Relaxed crystal structures

W2CrCu3 (P63/mmc), relaxed in r2SCAN:
{"group": "P6_3/mmc", "cell": {"a": 4.766, "c": 7.891}, "sites": [["W", "4f", "1/3", "2/3", 0.0611], ["Cr", "2a", 0, 0, 0], ["Cu", "6h", 0.83, 0.66, 0.25]]}

W2CrCu3 (P4mm), relaxed in r2SCAN:
{"group": "P4mm", "cell": {"a": 3.096, "c": 110.169}, "sites": [["W", "1a", 0, 0, 0], ["W", "1b", 0.5, 0.5, 0.0141], ["W", "1a", 0, 0, 0.0287], ["W", "1b", 0.5, 0.5, 0.0433], ["W", "1a", 0, 0, 0.0579], ["W", "1b", 0.5, 0.5, 0.0727], ["W", "1a", 0, 0, 0.0873], ["W", "1b", 0.5, 0.5, 0.102], ["W", "1a", 0, 0, 0.1166], ["W", "1b", 0.5, 0.5, 0.1312], ["W", "1a", 0, 0, 0.1458], ["W", "1b", 0.5, 0.5, 0.1605], ["W", "1a", 0, 0, 0.1751], ["W", "1b", 0.5, 0.5, 0.1898], ["W", "1a", 0, 0, 0.2044], ["W", "1b", 0.5, 0.5, 0.2191], ["W", "1a", 0, 0, 0.2337], ["W", "1b", 0.5, 0.5, 0.2484], ["W", "1a", 0, 0, 0.263], ["W", "1b", 0.5, 0.5, 0.2777], ["W", "1a", 0, 0, 0.2923], ["W", "1b", 0.5, 0.5, 0.307], ["W", "1a", 0, 0, 0.3216], ["W", "1b", 0.5, 0.5, 0.3362], ["W", "1a", 0, 0, 0.3509], ["W", "1b", 0.5, 0.5, 0.3654], ["Cr", "1a", 0, 0, 0.379], ["Cr", "1b", 0.5, 0.5, 0.3926], ["Cr", "1a", 0, 0, 0.4058], ["Cr", "1b", 0.5, 0.5, 0.4193], ["Cr", "1a", 0, 0, 0.4326], ["Cr", "1b", 0.5, 0.5, 0.446], ["Cr", "1a", 0, 0, 0.4594], ["Cr", "1b", 0.5, 0.5, 0.4728], ["Cr", "1a", 0, 0, 0.4862], ["Cr", "1b", 0.5, 0.5, 0.4997], ["Cr", "1a", 0, 0, 0.5129], ["Cr", "1b", 0.5, 0.5, 0.5266], ["Cr", "1a", 0, 0, 0.5393], ["Cu", "1b", 0.5, 0.5, 0.5523], ["Cu", "1a", 0, 0, 0.5636], ["Cu", "1b", 0.5, 0.5, 0.575], ["Cu", "1a", 0, 0, 0.5865], ["Cu", "1b", 0.5, 0.5, 0.5979], ["Cu", "1a", 0, 0, 0.6094], ["Cu", "1b", 0.5, 0.5, 0.6208], ["Cu", "1a", 0, 0, 0.6323], ["Cu", "1b", 0.5, 0.5, 0.6437], ["Cu", "1a", 0, 0, 0.6551], ["Cu", "1b", 0.5, 0.5, 0.6665], ["Cu", "1a", 0, 0, 0.678], ["Cu", "1b", 0.5, 0.5, 0.6894], ["Cu", "1a", 0, 0, 0.7008], ["Cu", "1b", 0.5, 0.5, 0.7123], ["Cu", "1a", 0, 0, 0.7237], ["Cu", "1b", 0.5, 0.5, 0.7351], ["Cu", "1a", 0, 0, 0.7466], ["Cu", "1b", 0.5, 0.5, 0.758], ["Cu", "1a", 0, 0, 0.7694], ["Cu", "1b", 0.5, 0.5, 0.7809], ["Cu", "1a", 0, 0, 0.7923], ["Cu", "1b", 0.5, 0.5, 0.8037], ["Cu", "1a", 0, 0, 0.8152], ["Cu", "1b", 0.5, 0.5, 0.8266], ["Cu", "1a", 0, 0, 0.838], ["Cu", "1b", 0.5, 0.5, 0.8495], ["Cu", "1a", 0, 0, 0.8609], ["Cu", "1b", 0.5, 0.5, 0.8723], ["Cu", "1a", 0, 0, 0.8837], ["Cu", "1b", 0.5, 0.5, 0.8952], ["Cu", "1a", 0, 0, 0.9066], ["Cu", "1b", 0.5, 0.5, 0.9181], ["Cu", "1a", 0, 0, 0.9295], ["Cu", "1b", 0.5, 0.5, 0.941], ["Cu", "1a", 0, 0, 0.9524], ["Cu", "1b", 0.5, 0.5, 0.9638], ["Cu", "1a", 0, 0, 0.9753], ["Cu", "1b", 0.5, 0.5, 0.9866]]}

W2CrCu3 (P1), relaxed in r2SCAN:
{"group": "P1", "cell": {"a": 2.755, "b": 4.361, "c": 87.238, "alpha": 88.65, "beta": 89.09, "gamma": 90.01}, "sites": [["W", "1a", 0, 0, 0], ["W", "1a", 0.3324, 0.4936, 0.0136], ["W", "1a", 0.6669, -0.0137, 0.029], ["W", "1a", -0.0125, 0.4794, 0.0437], ["W", "1a", 0.3144, -0.0277, 0.0589], ["W", "1a", 0.636, 0.4652, 0.0737], ["W", "1a", -0.0369, -0.0418, 0.0888], ["W", "1a", 0.287, 0.4512, 0.1037], ["W", "1a", 0.6119, -0.0559, 0.1187], ["W", "1a", -0.0638, 0.4371, 0.1337], ["W", "1a", 0.2616, -0.0699, 0.1487], ["W", "1a", 0.5868, 0.4231, 0.1637], ["W", "1a", -0.0885, -0.084, 0.1787], ["W", "1a", 0.2356, 0.409, 0.1937], ["W", "1a", 0.5603, -0.098, 0.2086], ["W", "1a", -0.1145, 0.395, 0.2236], ["W", "1a", 0.2109, -0.112, 0.2386], ["W", "1a", 0.5349, 0.381, 0.2536], ["W", "1a", -0.1406, -0.126, 0.2686], ["W", "1a", 0.1832, 0.367, 0.2836], ["W", "1a", 0.5108, -0.14, 0.2986], ["W", "1a", -0.1665, 0.353, 0.3134], ["W", "1a", 0.1593, -0.1541, 0.3286], ["W", "1a", 0.4818, 0.339, 0.3433], ["W", "1a", -0.1966, -0.1682, 0.3587], ["W", "1a", 0.1486, 0.3254, 0.3722], ["Cr", "1a", 0.1957, -0.1857, 0.3951], ["Cr", "1a", -0.3121, 0.3129, 0.3979], ["Cr", "1a", 0.1804, 0.3024, 0.4209], ["Cr", "1a", 0.679, 0.8025, 0.4205], ["Cr", "1a", 0.1674, -0.2087, 0.4447], ["Cr", "1a", 0.6675, 0.2912, 0.4448], ["Cr", "1a", 0.6552, -0.2201, 0.4688], ["Cr", "1a", 0.1553, 0.28, 0.4688], ["Cr", "1a", 0.1433, -0.2311, 0.4929], ["Cr", "1a", 0.6433, 0.2686, 0.4929], ["Cr", "1a", 0.1315, 0.2588, 0.5167], ["Cr", "1a", 0.6312, 0.7581, 0.5171], ["Cr", "1a", 1.1193, -0.2438, 0.5408], ["Cu", "1a", -0.381, 0.255, 0.5417], ["Cu", "1a", 0.6067, -0.1126, 0.5656], ["Cu", "1a", 1.1071, 0.3818, 0.5649], ["Cu", "1a", 1.0951, 0.012, 0.5884], ["Cu", "1a", 0.5954, 0.5105, 0.588], ["Cu", "1a", 0.0836, 0.6376, 0.611], ["Cu", "1a", 0.5835, 1.1392, 0.6111], ["Cu", "1a", 0.572, 0.7659, 0.6339], ["Cu", "1a", 0.0719, 0.2656, 0.6339], ["Cu", "1a", 0.0603, 0.893, 0.6568], ["Cu", "1a", 0.5603, 0.3933, 0.6568], ["Cu", "1a", 0.5487, 1.0206, 0.6797], ["Cu", "1a", 0.0487, 0.5206, 0.6797], ["Cu", "1a", 0.0371, 0.1479, 0.7025], ["Cu", "1a", 0.5371, 0.6481, 0.7025], ["Cu", "1a", 0.5255, 0.2755, 0.7254], ["Cu", "1a", 0.0255, 0.7755, 0.7254], ["Cu", "1a", 0.0139, 0.4027, 0.7483], ["Cu", "1a", 0.5139, 0.9027, 0.7483], ["Cu", "1a", 0.5023, 0.5301, 0.7711], ["Cu", "1a", 0.0023, 0.0302, 0.7711], ["Cu", "1a", -0.0092, 0.6578, 0.794], ["Cu", "1a", 0.4908, 0.1575, 0.794], ["Cu", "1a", 0.4792, 0.7854, 0.8169], ["Cu", "1a", -0.0208, 0.2853, 0.8169], ["Cu", "1a", -0.0324, -0.0869, 0.8398], ["Cu", "1a", 0.4676, 0.4124, 0.8397], ["Cu", "1a", 0.456, 0.0406, 0.8627], ["Cu", "1a", -0.0439, 0.5392, 0.8625], ["Cu", "1a", -0.0558, 0.1687, 0.8857], ["Cu", "1a", 0.4446, 0.6652, 0.8853], ["Cu", "1a", 0.432, 0.2982, 0.9088], ["Cu", "1a", -0.0663, -0.2101, 0.9079], ["Cu", "1a", 0.4239, 0.9108, 0.9301], ["Cu", "1a", 0.9175, 0.424, 0.9324], ["Cu", "1a", 0.918, 1.0042, 0.9521], ["Cu", "1a", 0.3923, 0.509, 0.9572], ["Cu", "1a", 0.4222, 1.0111, 0.9744], ["Cu", "1a", 0.7882, 0.5072, 0.9838]]}

W2CrCu3 (Pma2), relaxed in r2SCAN:
{"group": "Pma2", "cell": {"a": 4.347, "b": 4.423, "c": 33.544}, "sites": [["W", "2c", 0.25, 0.248, 0], ["W", "2c", 0.25, 0.2501, 0.0961], ["W", "2c", 0.25, 0.25, 0.1921], ["W", "2c", 0.25, 0.25, 0.2883], ["W", "2c", 0.25, 0.7497, 0.048], ["W", "2c", 0.25, 0.75, 0.1441], ["W", "2c", 0.25, 0.75, 0.2402], ["W", "2c", 0.25, 0.75, 0.3359], ["Cr", "2c", 0.25, 0.2325, 0.4668], ["Cr", "2c", 0.25, 0.2495, 0.3804], ["Cr", "2c", 0.25, 0.7353, 0.9569], ["Cr", "2c", 0.25, 0.7457, 0.4256], ["Cu", "2c", 0.25, 0.1641, 0.6939], ["Cu", "2c", 0.25, 0.1651, 0.7676], ["Cu", "2c", 0.25, 0.1671, 0.6201], ["Cu", "2c", 0.25, 0.1738, 0.8412], ["Cu", "2c", 0.25, 0.183, 0.546], ["Cu", "2c", 0.25, 0.2048, 0.915], ["Cu", "2c", 0.25, 0.6641, 0.7304], ["Cu", "2c", 0.25, 0.6649, 0.6567], ["Cu", "2c", 0.25, 0.6675, 0.8042], ["Cu", "2c", 0.25, 0.6726, 0.583], ["Cu", "2c", 0.25, 0.6859, 0.8782], ["Cu", "2c", 0.25, 0.7003, 0.5095]]}
